Relaxed point defects in Hf3ZrO8 (P-1)

Each is one defect in a periodic cell, named by the atoms that it adds and removes. Nearby atoms may have rearranged, and its site needn't be the most stable one. Unless it was free, the lattice is the bulk crystal's, which may come from another functional.

Ta in place of one Hf atom (Hf23O64TaZr8, charge -1, atomic moments summing to 1.5 μB), loosely relaxed in HSE06:
96
Lattice="1.7794 10.4583 -0.0022 -9.3587 5.2644 0.0025 -0.8717 -5.2199 10.3862" pbc="T T T"
Hf -0.444 4.145 0.21
Hf -5.568 4.162 0.217
Hf -4.698 9.419 0.205
Hf 0.458 9.367 0.212
O -2.086 0.787 0.892
O -6.321 6.046 0.889
O -1.225 6.002 0.901
O -5.443 11.282 0.89
O -3.569 7.731 1.247
O -4.448 2.496 1.252
O -4.02 5.129 1.328
O -9.128 5.167 1.324
O -8.688 7.753 1.252
O -8.251 10.37 1.345
O -3.127 10.358 1.319
O -7.777 13.024 1.295
O -6.733 3.433 1.718
O -1.631 3.395 1.712
O -0.746 8.623 1.682
O -5.863 8.653 1.699
Hf 0.019 6.757 2.335
Hf -0.889 1.532 2.37
Hf -5.126 6.78 2.368
Hf -4.253 12.001 2.356
Zr -8.47 3.736 2.807
Zr -3.338 3.717 2.815
Zr -2.444 8.941 2.808
Zr -7.574 8.977 2.814
O -2.593 1.815 3.482
O -6.829 7.071 3.474
O -1.698 7.05 3.476
O -5.937 12.301 3.494
O -0.23 0.129 3.856
O -4.911 2.749 3.941
O 0.204 2.732 3.935
O -4.458 5.381 3.857
O 0.664 5.363 3.86
O -4.028 7.979 3.93
O 1.095 7.962 3.947
O -3.568 10.605 3.856
O -2.142 4.446 4.318
O -7.263 4.471 4.315
O -6.372 9.701 4.314
O -1.252 9.676 4.313
Hf -3.775 1.104 4.976
Hf -8.009 6.35 4.971
Hf -2.885 6.334 4.968
Hf -7.129 11.582 4.976
Hf -1.323 -1.074 5.416
Hf -0.431 4.147 5.417
Hf -5.557 4.174 5.408
Hf -4.661 9.405 5.406
O -6.294 6.058 6.042
O -7.192 0.829 6.069
O -2.064 0.804 6.067
O -1.178 6.033 6.066
O -4.42 2.524 6.447
O -8.645 7.772 6.442
O -3.521 7.764 6.432
O -4.87 -0.097 6.523
O -9.545 2.542 6.453
O -9.097 5.143 6.513
O -3.981 5.124 6.521
O -8.217 10.37 6.528
O -2.507 -1.799 6.907
O -1.619 3.43 6.899
O -6.744 3.46 6.901
O -5.845 8.697 6.894
Zr -0.845 1.525 7.597
Zr -6.004 1.563 7.571
Zr -5.13 6.793 7.577
Zr 0.019 6.757 7.571
Hf -4.214 -1.504 8.01
Hf -3.319 3.723 8.01
Hf -8.458 3.754 8.016
Hf -7.544 8.954 8.03
O -6.804 7.111 8.645
O -2.601 1.848 8.682
O -7.713 1.882 8.683
O -1.703 7.071 8.67
O -0.662 -2.503 9.133
O -5.332 0.148 9.054
O -0.309 0.054 9.059
O -4.896 2.783 9.128
O 0.196 2.763 9.108
O 0.691 5.342 9.062
O -4.433 5.372 9.056
O -3.984 8.006 9.132
O -3.043 -0.785 9.509
O -7.269 4.492 9.48
O -2.124 4.462 9.491
O -6.344 9.727 9.489
Ta -8.065 6.342 10.144
Hf -8.893 1.13 10.169
Hf -3.772 1.108 10.168
Hf -2.875 6.334 10.167

Mo in place of one Zr atom (Hf24MoO64Zr7, charge -2), loosely relaxed in r2SCAN:
96
Lattice="1.7794 10.4583 -0.0022 -9.3587 5.2644 0.0025 -0.8717 -5.2199 10.3862" pbc="T T T"
Hf -5.562 4.176 0.224
Hf 0.453 9.381 0.227
Hf -0.382 4.148 0.29
Hf -4.711 9.386 0.251
O -2.096 0.776 0.899
O -1.215 6.004 0.935
O -6.327 6.056 0.898
O -5.406 11.298 0.868
O -8.682 7.751 1.22
O -4.456 2.497 1.251
O -4.015 5.139 1.332
O -9.121 5.164 1.327
O -3.571 7.729 1.262
O -3.106 10.356 1.324
O -8.192 10.46 1.264
O -7.768 13.013 1.258
O -6.733 3.437 1.709
O -1.668 3.375 1.684
O -0.73 8.612 1.693
O -5.882 8.691 1.721
Hf -0.864 1.553 2.383
Hf 0.036 6.729 2.378
Hf -5.169 6.835 2.394
Hf -4.226 12 2.369
Zr -3.339 3.724 2.82
Zr -8.453 3.751 2.82
Mo -7.691 8.944 2.849
Zr -2.443 8.942 2.818
O -2.633 1.789 3.458
O -1.697 7.042 3.486
O -6.88 7.097 3.486
O -5.904 12.322 3.487
O -0.242 0.088 3.861
O -4.932 2.758 3.948
O -4.486 5.399 3.869
O 0.57 5.371 3.91
O 1.1 7.94 3.918
O -4.025 7.979 3.945
O -3.558 10.615 3.863
O 0.025 2.63 3.965
O -2.158 4.443 4.325
O -7.253 4.493 4.315
O -1.244 9.662 4.322
O -6.349 9.703 4.362
Hf -7.108 11.524 4.92
Hf -3.777 1.105 4.976
Hf -2.883 6.335 4.975
Hf -8.026 6.384 4.963
Hf -1.301 -1.093 5.402
Hf -0.381 4.135 5.365
Hf -5.551 4.189 5.41
Hf -4.688 9.411 5.399
O -7.177 0.847 6.073
O -2.064 0.8 6.064
O -1.181 6.035 6.078
O -6.3 6.078 6.07
O -9.525 2.543 6.429
O -4.395 2.536 6.45
O -4.843 -0.088 6.545
O -9.095 5.145 6.517
O -3.974 5.127 6.525
O -8.621 7.778 6.472
O -3.506 7.75 6.455
O -8.194 10.372 6.533
O -2.497 -1.787 6.903
O -1.608 3.443 6.904
O -6.732 3.47 6.902
O -5.828 8.707 6.942
Zr -0.872 1.541 7.562
Zr -5.982 1.558 7.572
Zr -5.099 6.79 7.574
Zr 0.03 6.759 7.551
Hf -4.193 -1.49 8.026
Hf -3.314 3.734 8.015
Hf -8.45 3.753 8.007
Hf -7.547 8.98 8.017
O -7.704 1.874 8.682
O -2.583 1.853 8.697
O -6.814 7.108 8.682
O -1.691 7.08 8.684
O -0.206 0.131 9.041
O -0.641 -2.461 9.124
O -5.325 0.15 9.074
O -4.881 2.782 9.142
O 0.237 2.76 9.144
O -4.421 5.38 9.059
O 0.685 5.358 9.062
O -3.986 8.018 9.142
O -2.997 -0.764 9.508
O -7.245 4.489 9.474
O -2.114 4.459 9.493
O -6.358 9.716 9.507
Hf -3.764 1.1 10.188
Hf -8.896 1.153 10.173
Hf -2.871 6.34 10.173
Hf -8.014 6.364 10.183

Mo in place of one Zr atom (Hf24MoO64Zr7, charge -1, atomic moments summing to 2.8 μB), relaxed in r2SCAN:
96
Lattice="1.7794 10.4583 -0.0022 -9.3587 5.2644 0.0025 -0.8717 -5.2199 10.3862" pbc="T T T"
Hf -5.566 4.165 0.215
Hf -0.424 4.159 0.244
Hf -4.66 9.394 0.195
Hf 0.443 9.376 0.227
O -2.085 0.801 0.896
O -6.321 6.049 0.889
O -1.204 6.029 0.898
O -5.418 11.282 0.873
O -8.679 7.741 1.224
O -3.52 7.723 1.237
O -4.448 2.503 1.252
O -4.004 5.134 1.322
O -9.128 5.16 1.331
O -3.105 10.367 1.316
O -7.787 12.991 1.255
O -8.254 10.408 1.353
O -6.738 3.43 1.703
O -1.629 3.405 1.701
O -0.73 8.639 1.71
O -5.773 8.653 1.68
Hf -0.879 1.546 2.39
Hf 0.007 6.742 2.401
Hf -5.097 6.773 2.361
Hf -4.242 11.999 2.367
Mo -7.509 8.797 2.72
Zr -3.34 3.721 2.823
Zr -8.459 3.754 2.819
Zr -2.454 8.951 2.811
O -2.607 1.808 3.477
O -6.792 7.021 3.507
O -1.73 7.05 3.481
O -5.937 12.302 3.473
O -0.236 0.139 3.868
O -4.933 2.746 3.941
O 0.151 2.718 3.938
O -4.473 5.372 3.861
O -4.047 7.975 3.931
O 1.101 7.997 3.919
O -3.584 10.605 3.854
O 0.525 5.492 3.981
O -2.157 4.444 4.326
O -7.269 4.471 4.326
O -6.415 9.691 4.299
O -1.254 9.674 4.318
Hf -7.153 11.558 4.931
Hf -3.79 1.098 4.973
Hf -2.897 6.336 4.981
Hf -8.023 6.373 4.973
Hf -1.317 -1.078 5.409
Hf -5.562 4.17 5.412
Hf -0.402 4.166 5.37
Hf -4.726 9.399 5.38
O -7.212 0.818 6.06
O -2.076 0.809 6.066
O -1.223 6.035 6.107
O -6.315 6.051 6.081
O -9.548 2.546 6.437
O -4.413 2.524 6.441
O -8.636 7.779 6.45
O -3.539 7.755 6.444
O -4.879 -0.103 6.515
O -9.102 5.149 6.527
O -3.99 5.122 6.52
O -8.216 10.375 6.548
O -2.516 -1.785 6.896
O -1.613 3.441 6.894
O -6.75 3.451 6.897
O -5.868 8.687 6.91
Zr -6.004 1.543 7.553
Zr -0.87 1.543 7.562
Zr -5.119 6.784 7.572
Zr 0.011 6.76 7.561
Hf -4.218 -1.496 8.007
Hf -8.455 3.747 8.012
Hf -3.311 3.734 7.998
Hf -7.571 8.974 8.02
O -7.72 1.863 8.673
O -2.585 1.854 8.675
O -6.837 7.095 8.692
O -1.704 7.091 8.687
O -0.655 -2.467 9.13
O -5.331 0.143 9.056
O -0.209 0.126 9.063
O -4.884 2.774 9.117
O 0.223 2.756 9.139
O -4.429 5.38 9.052
O 0.678 5.354 9.068
O -4.003 8.011 9.134
O -3.009 -0.764 9.489
O -7.253 4.472 9.491
O -2.124 4.461 9.493
O -6.36 9.707 9.494
Hf -8.898 1.131 10.163
Hf -3.757 1.109 10.161
Hf -2.872 6.346 10.173
Hf -8.018 6.351 10.2

Mo in place of one Zr atom (Hf48MoO128Zr15, charge +2), relaxed in r2SCAN:
192
Lattice="-8.469 10.4936 0.0014 -10.2303 0.0445 10.3886 10.2664 -0.026 10.3815" pbc="T T T"
O -3.992 5.133 1.325
O -8.242 10.38 1.321
O -1.618 3.387 1.696
O -5.843 8.654 1.702
Hf -0.899 1.516 2.344
Hf -5.124 6.771 2.371
Zr -3.342 3.717 2.816
Zr -7.569 8.973 2.807
O -2.565 1.825 3.501
O -6.824 7.068 3.483
O -0.227 0.181 3.869
O -4.919 2.744 3.937
O 0.319 2.852 3.851
O -4.464 5.374 3.865
O -9.152 8.012 3.937
O -4.031 7.975 3.937
O -7.269 4.463 4.327
O -2.125 4.455 4.306
O -11.498 9.713 4.319
O -6.359 9.727 4.291
Hf -3.785 1.106 4.975
Hf 1.343 1.079 4.994
Hf -2.901 6.337 4.976
Hf -8.014 6.357 4.975
Hf -5.559 4.167 5.411
Hf -0.447 4.178 5.429
Hf -9.796 9.417 5.413
Hf -4.665 9.392 5.408
O 3.061 0.805 6.035
O -2.073 0.81 6.07
O -1.165 6.049 6.053
O -6.3 6.061 6.065
O -4.414 2.531 6.446
O 0.682 2.52 6.397
O -8.644 7.779 6.448
O -3.518 7.761 6.442
O -9.103 5.149 6.547
O -3.97 5.133 6.529
O 1.159 5.118 6.505
O -13.336 10.387 6.525
O -8.198 10.384 6.515
O -3.095 10.362 6.515
O 3.483 3.414 6.846
O -6.741 3.468 6.918
O -1.621 3.455 6.91
O -10.974 8.704 6.91
O -5.855 8.695 6.897
O -0.725 8.68 6.908
Zr -6.002 1.547 7.563
Zr -0.885 1.536 7.571
Zr 4.25 1.515 7.569
Zr -10.228 6.797 7.58
Zr -5.099 6.785 7.56
Zr 0.013 6.773 7.583
Hf -8.449 3.738 8.015
Hf -3.33 3.727 8.013
Hf 1.802 3.716 8.007
Hf -12.686 8.989 8.009
Hf -7.564 8.985 8.006
Hf -2.436 8.962 8.011
O -2.602 1.846 8.678
O 2.521 1.828 8.653
O -7.717 1.863 8.683
O -11.942 7.111 8.694
O -6.821 7.097 8.679
O -1.709 7.075 8.674
O -5.334 0.14 9.064
O -0.216 0.126 9.055
O 4.91 0.103 9.052
O 5.351 2.738 9.12
O -4.892 2.774 9.136
O 0.235 2.76 9.117
O 0.683 5.349 9.051
O -9.547 5.385 9.116
O -4.468 5.361 9.079
O -14.249 8.027 9.135
O -9.116 8.024 9.134
O -4.002 7.998 9.13
O 1.126 7.982 9.124
O -10.014 2.777 9.158
O 3.007 4.438 9.474
O -12.359 4.48 9.519
O -7.254 4.464 9.522
O -2.138 4.461 9.496
O -16.601 9.742 9.501
O -11.496 9.728 9.498
O -6.367 9.704 9.491
O -1.242 9.684 9.495
Hf -7.968 6.376 10.149
Hf -8.887 1.124 10.177
Hf -3.78 1.114 10.168
Hf 1.351 1.094 10.166
Hf 6.467 1.072 10.165
Hf -2.876 6.345 10.179
Hf 2.244 6.319 10.169
Hf -13.111 6.37 10.182
Hf 4.703 4.135 10.598
Hf -10.667 4.158 10.613
Hf -5.537 4.199 10.569
Hf -0.428 4.154 10.594
Hf -14.9 9.428 10.595
Hf -9.793 9.416 10.591
Hf -4.664 9.399 10.598
Hf 0.465 9.375 10.59
O -7.187 0.838 11.286
O -2.086 0.81 11.278
O 3.05 0.79 11.266
O 8.179 0.768 11.267
O -6.3 6.044 11.285
O -1.176 6.038 11.272
O 3.952 6.017 11.265
O -11.353 6.05 11.277
O -4.542 2.54 11.645
O 0.679 2.488 11.63
O 5.823 2.474 11.631
O -8.676 7.705 11.642
O -3.544 7.74 11.637
O 1.591 7.722 11.63
O -13.77 7.77 11.64
O -9.504 2.534 11.684
O -3.992 5.143 11.715
O 1.136 5.122 11.704
O -13.345 10.413 11.717
O -8.236 10.375 11.704
O -3.102 10.372 11.704
O -9.039 5.017 11.867
O -1.621 3.416 12.082
O 3.522 3.401 12.086
O -0.709 8.647 12.089
O -10.955 8.681 12.1
O -5.848 8.657 12.09
O -6.897 3.485 12.16
Hf -5.993 1.525 12.771
Hf -0.879 1.536 12.757
Hf 4.247 1.518 12.754
Hf -10.243 6.817 12.783
Hf -5.103 6.79 12.769
Hf 0.023 6.767 12.756
Zr -3.319 3.74 13.204
Zr 1.801 3.715 13.2
Mo -8.416 3.769 13.241
Zr -12.681 8.998 13.201
Zr -7.556 8.978 13.2
Zr -2.431 8.962 13.196
O -7.762 1.924 13.814
O -2.608 1.824 13.85
O 2.541 1.803 13.86
O -1.686 7.049 13.862
O -11.931 7.091 13.877
O -6.823 7.051 13.876
O -0.229 0.137 14.242
O 4.906 0.12 14.242
O -5.36 0.162 14.24
O -9.523 5.38 14.239
O 0.205 2.739 14.324
O -4.953 2.76 14.318
O -4.469 5.377 14.255
O 0.672 5.374 14.252
O -9.155 8 14.337
O -4.022 7.981 14.323
O -7.319 4.399 14.577
O -2.136 4.45 14.715
O -11.499 9.724 14.711
O -6.367 9.697 14.703
Hf -3.764 1.114 15.361
Hf 1.354 1.099 15.355
Hf -8.021 6.415 15.388
Hf -2.866 6.351 15.356
Hf -5.48 4.16 15.819
Hf -0.408 4.163 15.8
Hf -9.78 9.441 15.801
Hf -4.647 9.408 15.79
O -2.057 0.832 16.446
O 3.066 0.8 16.446
O -6.305 6.019 16.415
O -1.163 6.053 16.453
O -4.388 2.549 16.825
O 0.734 2.523 16.837
O -8.626 7.797 16.83
O -3.509 7.757 16.832
O -3.965 5.127 16.91
O -8.199 10.387 16.909
O -1.591 3.458 17.302
O -5.841 8.683 17.278
Zr -0.854 1.54 17.958
Zr -5.099 6.784 17.951
Hf -3.29 3.736 18.412
Hf -7.534 8.993 18.4
O -2.579 1.855 19.066
O -6.813 7.099 19.054
O -0.185 0.128 19.446
O -4.399 5.38 19.447

Mo in place of one Zr atom (Hf48MoO128Zr15, atomic moments summing to 1.9 μB), relaxed in r2SCAN:
192
Lattice="-8.469 10.4936 0.0014 -10.2303 0.0445 10.3886 10.2664 -0.026 10.3815" pbc="T T T"
O -4.006 5.134 1.325
O -8.241 10.389 1.327
O -1.626 3.402 1.703
O -5.855 8.655 1.705
Hf -0.887 1.534 2.376
Hf -5.124 6.776 2.375
Zr -3.341 3.721 2.818
Zr -7.575 8.974 2.816
O -2.597 1.81 3.482
O -6.829 7.067 3.486
O -0.239 0.133 3.867
O -4.93 2.745 3.942
O 0.192 2.727 3.925
O -4.474 5.377 3.863
O -9.161 7.996 3.942
O -4.034 7.978 3.938
O -2.147 4.44 4.323
O -7.27 4.464 4.323
O -11.506 9.708 4.327
O -6.366 9.722 4.3
Hf -3.786 1.106 4.976
Hf 1.334 1.097 4.98
Hf -2.893 6.334 4.971
Hf -8.019 6.354 4.977
Hf -0.427 4.144 5.405
Hf -5.557 4.169 5.414
Hf -9.792 9.416 5.415
Hf -4.665 9.402 5.408
O -1.17 6.043 6.047
O -2.073 0.813 6.066
O 3.054 0.801 6.057
O -6.307 6.059 6.066
O -4.415 2.529 6.449
O 0.707 2.51 6.441
O -8.648 7.777 6.448
O -3.523 7.758 6.443
O -9.103 5.145 6.529
O -3.978 5.129 6.525
O 1.145 5.104 6.516
O -13.338 10.392 6.528
O -8.212 10.378 6.523
O -3.09 10.355 6.521
O -1.621 3.447 6.906
O 3.503 3.427 6.905
O -6.746 3.463 6.908
O -10.978 8.71 6.912
O -5.856 8.695 6.898
O -0.728 8.673 6.904
Zr -0.882 1.536 7.572
Zr 4.249 1.518 7.566
Zr -6.002 1.553 7.573
Zr -10.234 6.798 7.576
Zr -5.112 6.782 7.57
Zr 0.018 6.761 7.562
Hf -8.452 3.746 8.018
Hf -3.33 3.73 8.015
Hf 1.799 3.712 8.01
Hf -12.687 8.993 8.017
Hf -7.561 8.977 8.013
Hf -2.436 8.956 8.01
O -2.603 1.847 8.682
O 2.526 1.83 8.675
O -7.719 1.866 8.688
O -11.954 7.114 8.684
O -6.832 7.098 8.679
O -1.708 7.073 8.672
O -5.338 0.142 9.065
O -0.212 0.124 9.061
O 4.916 0.106 9.058
O 5.356 2.74 9.13
O -4.897 2.776 9.14
O 0.23 2.757 9.132
O -9.568 5.388 9.071
O -4.45 5.369 9.065
O 0.682 5.353 9.057
O -14.252 8.037 9.138
O -9.129 8.022 9.136
O -4.003 8.002 9.132
O 1.122 7.985 9.13
O -10.015 2.786 9.152
O 2.995 4.441 9.494
O -12.371 4.492 9.502
O -7.253 4.48 9.492
O -2.131 4.458 9.496
O -16.61 9.744 9.502
O -11.494 9.726 9.501
O -6.364 9.706 9.495
O -1.24 9.685 9.494
Hf -8.893 1.133 10.181
Hf -3.782 1.114 10.176
Hf 1.351 1.096 10.17
Hf 6.476 1.077 10.169
Hf -2.884 6.341 10.17
Hf 2.242 6.325 10.17
Hf -13.127 6.371 10.174
Hf -8.006 6.359 10.18
Hf 4.698 4.136 10.597
Hf -10.658 4.188 10.623
Hf -5.57 4.177 10.611
Hf -0.427 4.155 10.598
Hf -14.908 9.437 10.605
Hf -9.789 9.42 10.601
Hf -4.661 9.402 10.598
Hf 0.463 9.385 10.596
O -7.199 0.829 11.294
O -2.078 0.811 11.278
O 3.055 0.793 11.271
O 8.182 0.775 11.268
O -1.179 6.039 11.273
O 3.945 6.021 11.273
O -11.417 6.069 11.277
O -6.295 6.065 11.267
O -4.469 2.518 11.646
O 0.692 2.494 11.637
O 5.816 2.475 11.635
O -3.54 7.74 11.636
O 1.585 7.726 11.635
O -13.786 7.774 11.64
O -8.665 7.759 11.638
O -9.531 2.546 11.662
O -3.989 5.141 11.71
O 1.135 5.127 11.708
O -9.086 5.157 11.729
O -13.35 10.411 11.715
O -8.227 10.391 11.71
O -3.1 10.372 11.71
O -1.606 3.417 12.089
O 3.521 3.402 12.091
O -6.779 3.461 12.112
O -0.711 8.649 12.092
O -10.96 8.676 12.091
O -5.836 8.668 12.092
Hf -0.875 1.536 12.759
Hf 4.249 1.519 12.757
Hf -6.005 1.572 12.769
Hf -10.221 6.788 12.757
Hf -5.105 6.784 12.759
Hf 0.016 6.767 12.757
Mo -8.47 3.713 13.207
Zr -3.322 3.736 13.203
Zr 1.801 3.715 13.2
Zr -12.678 8.995 13.201
Zr -7.557 8.976 13.201
Zr -2.433 8.961 13.201
O -2.582 1.821 13.864
O 2.542 1.803 13.864
O -7.717 1.91 13.881
O -1.69 7.049 13.864
O -11.933 7.078 13.864
O -6.806 7.077 13.866
O -0.224 0.13 14.248
O 4.903 0.121 14.247
O -5.353 0.166 14.246
O -9.563 5.342 14.217
O -4.45 5.387 14.247
O 0.669 5.368 14.247
O 0.211 2.735 14.326
O -4.911 2.755 14.323
O -9.152 7.978 14.323
O -4.02 7.984 14.326
O -7.257 4.471 14.683
O -2.126 4.453 14.708
O -11.489 9.715 14.709
O -6.363 9.702 14.708
Hf -7.995 6.339 15.339
Hf -3.766 1.115 15.36
Hf 1.356 1.095 15.359
Hf -2.877 6.343 15.362
Hf -5.557 4.173 15.781
Hf -0.414 4.16 15.798
Hf -9.772 9.416 15.798
Hf -4.649 9.407 15.797
O -2.053 0.817 16.448
O -6.294 6.061 16.441
O 3.068 0.803 16.45
O -1.163 6.05 16.452
O -4.396 2.537 16.828
O 0.729 2.518 16.835
O -8.627 7.779 16.827
O -3.506 7.765 16.832
O -3.965 5.136 16.906
O -8.196 10.379 16.909
O -1.599 3.453 17.292
O -5.835 8.698 17.291
Zr -0.86 1.54 17.956
Zr -5.094 6.785 17.952
Hf -3.306 3.742 18.398
Hf -7.542 8.984 18.397
O -2.582 1.855 19.06
O -6.812 7.102 19.063
O -0.189 0.133 19.448
O -4.423 5.379 19.447

Mo in place of one Zr atom (Hf48MoO128Zr15, charge +1, atomic moments summing to 0.9 μB), relaxed in r2SCAN:
192
Lattice="-8.469 10.4936 0.0014 -10.2303 0.0445 10.3886 10.2664 -0.026 10.3815" pbc="T T T"
O -3.999 5.131 1.325
O -8.242 10.384 1.326
O -1.619 3.397 1.702
O -5.849 8.652 1.703
Hf -0.888 1.529 2.361
Hf -5.122 6.773 2.373
Zr -3.339 3.719 2.818
Zr -7.571 8.974 2.811
O -2.576 1.819 3.495
O -6.826 7.068 3.485
O -0.232 0.158 3.87
O -4.924 2.744 3.94
O 0.276 2.784 3.892
O -4.468 5.375 3.863
O -9.156 8.004 3.939
O -4.03 7.976 3.938
O -2.132 4.447 4.317
O -7.269 4.465 4.323
O -11.502 9.71 4.324
O -6.36 9.728 4.294
Hf -3.783 1.106 4.976
Hf 1.335 1.085 4.992
Hf -2.895 6.335 4.971
Hf -8.017 6.356 4.977
Hf -5.557 4.168 5.413
Hf -0.437 4.16 5.419
Hf -9.794 9.416 5.415
Hf -4.663 9.397 5.407
O 3.058 0.805 6.042
O -2.071 0.811 6.07
O -1.166 6.043 6.05
O -6.305 6.059 6.068
O -4.413 2.528 6.449
O 0.695 2.513 6.421
O -8.647 7.777 6.45
O -3.522 7.759 6.443
O -9.104 5.146 6.535
O -3.974 5.132 6.525
O 1.153 5.112 6.509
O -13.339 10.389 6.526
O -8.205 10.381 6.52
O -3.092 10.36 6.518
O 3.488 3.423 6.863
O -6.746 3.46 6.907
O -1.62 3.452 6.908
O -10.976 8.707 6.911
O -5.854 8.696 6.896
O -0.73 8.675 6.907
Zr -0.884 1.535 7.575
Zr 4.25 1.518 7.565
Zr -6.002 1.55 7.571
Zr -10.232 6.796 7.58
Zr -5.109 6.783 7.569
Zr 0.014 6.766 7.574
Hf -8.45 3.742 8.016
Hf -3.332 3.731 8.014
Hf 1.798 3.714 8.008
Hf -12.686 8.991 8.015
Hf -7.56 8.979 8.012
Hf -2.438 8.959 8.012
O -2.603 1.848 8.682
O 2.524 1.831 8.663
O -7.716 1.866 8.692
O -11.948 7.112 8.69
O -6.827 7.101 8.686
O -1.709 7.074 8.675
O -5.336 0.14 9.066
O -0.214 0.124 9.06
O 4.913 0.107 9.055
O 5.354 2.737 9.123
O -4.897 2.779 9.141
O 0.234 2.759 9.125
O -9.558 5.385 9.09
O -4.458 5.364 9.072
O 0.682 5.35 9.054
O -14.251 8.03 9.136
O -9.122 8.021 9.138
O -4.002 8.001 9.133
O 1.124 7.984 9.129
O -10.012 2.781 9.158
O 3.001 4.439 9.481
O -12.358 4.484 9.515
O -7.241 4.485 9.484
O -2.134 4.459 9.496
O -16.605 9.744 9.502
O -11.494 9.727 9.5
O -6.365 9.707 9.494
O -1.24 9.686 9.495
Hf -8.889 1.131 10.183
Hf -3.782 1.114 10.173
Hf 1.351 1.094 10.168
Hf 6.474 1.075 10.17
Hf -2.883 6.341 10.173
Hf 2.244 6.322 10.169
Hf -13.114 6.366 10.179
Hf -7.995 6.361 10.171
Hf 4.701 4.135 10.596
Hf -10.645 4.173 10.631
Hf -5.565 4.188 10.592
Hf -0.43 4.153 10.597
Hf -14.902 9.429 10.601
Hf -9.791 9.416 10.599
Hf -4.663 9.4 10.598
Hf 0.464 9.38 10.595
O -7.193 0.827 11.298
O -2.084 0.809 11.279
O 3.053 0.791 11.27
O 8.183 0.773 11.271
O -1.18 6.036 11.274
O 3.949 6.017 11.269
O -11.381 6.058 11.279
O -6.298 6.056 11.276
O -4.51 2.528 11.649
O 0.686 2.491 11.634
O 5.82 2.474 11.635
O -8.669 7.736 11.642
O -3.543 7.738 11.639
O 1.587 7.722 11.633
O -13.777 7.769 11.639
O -9.519 2.538 11.678
O -3.996 5.139 11.713
O 1.134 5.124 11.705
O -13.349 10.412 11.718
O -8.23 10.384 11.71
O -3.102 10.371 11.707
O -9.034 5.091 11.776
O -1.615 3.415 12.086
O 3.522 3.4 12.087
O -6.861 3.463 12.098
O -0.71 8.647 12.09
O -10.956 8.671 12.096
O -5.842 8.661 12.092
Hf -5.998 1.548 12.764
Hf -0.877 1.534 12.758
Hf 4.249 1.518 12.757
Hf -10.221 6.792 12.766
Hf -5.106 6.786 12.764
Hf 0.018 6.767 12.757
Zr -3.323 3.737 13.203
Zr 1.801 3.714 13.199
Zr -12.676 8.993 13.2
Zr -7.559 8.975 13.201
Zr -2.43 8.963 13.199
Mo -8.416 3.737 13.253
O -2.597 1.822 13.857
O 2.541 1.802 13.863
O -7.733 1.924 13.85
O -1.69 7.049 13.864
O -11.924 7.081 13.87
O -6.817 7.057 13.875
O -0.226 0.132 14.247
O 4.905 0.12 14.247
O -5.358 0.167 14.238
O -9.536 5.356 14.224
O 0.67 5.37 14.249
O 0.208 2.736 14.324
O -4.937 2.762 14.321
O -4.469 5.379 14.254
O -9.153 7.986 14.336
O -4.02 7.981 14.324
O -7.312 4.438 14.638
O -2.135 4.451 14.711
O -11.493 9.721 14.711
O -6.367 9.696 14.705
Hf -3.768 1.115 15.358
Hf 1.356 1.096 15.358
Hf -2.873 6.346 15.359
Hf -8.015 6.386 15.368
Hf -5.509 4.162 15.805
Hf -0.414 4.161 15.798
Hf -9.778 9.428 15.802
Hf -4.65 9.404 15.794
O -2.057 0.823 16.448
O -6.302 6.033 16.423
O 3.067 0.798 16.451
O -1.165 6.051 16.453
O -4.393 2.548 16.823
O 0.731 2.52 16.836
O -8.626 7.786 16.83
O -3.509 7.759 16.833
O -3.969 5.124 16.906
O -8.199 10.382 16.911
O -1.596 3.454 17.297
O -5.84 8.688 17.284
Zr -0.857 1.54 17.958
Zr -5.098 6.783 17.95
Hf -3.291 3.739 18.412
Hf -7.538 8.988 18.401
O -2.579 1.855 19.065
O -6.813 7.1 19.058
O -4.409 5.379 19.446
O -0.184 0.133 19.45
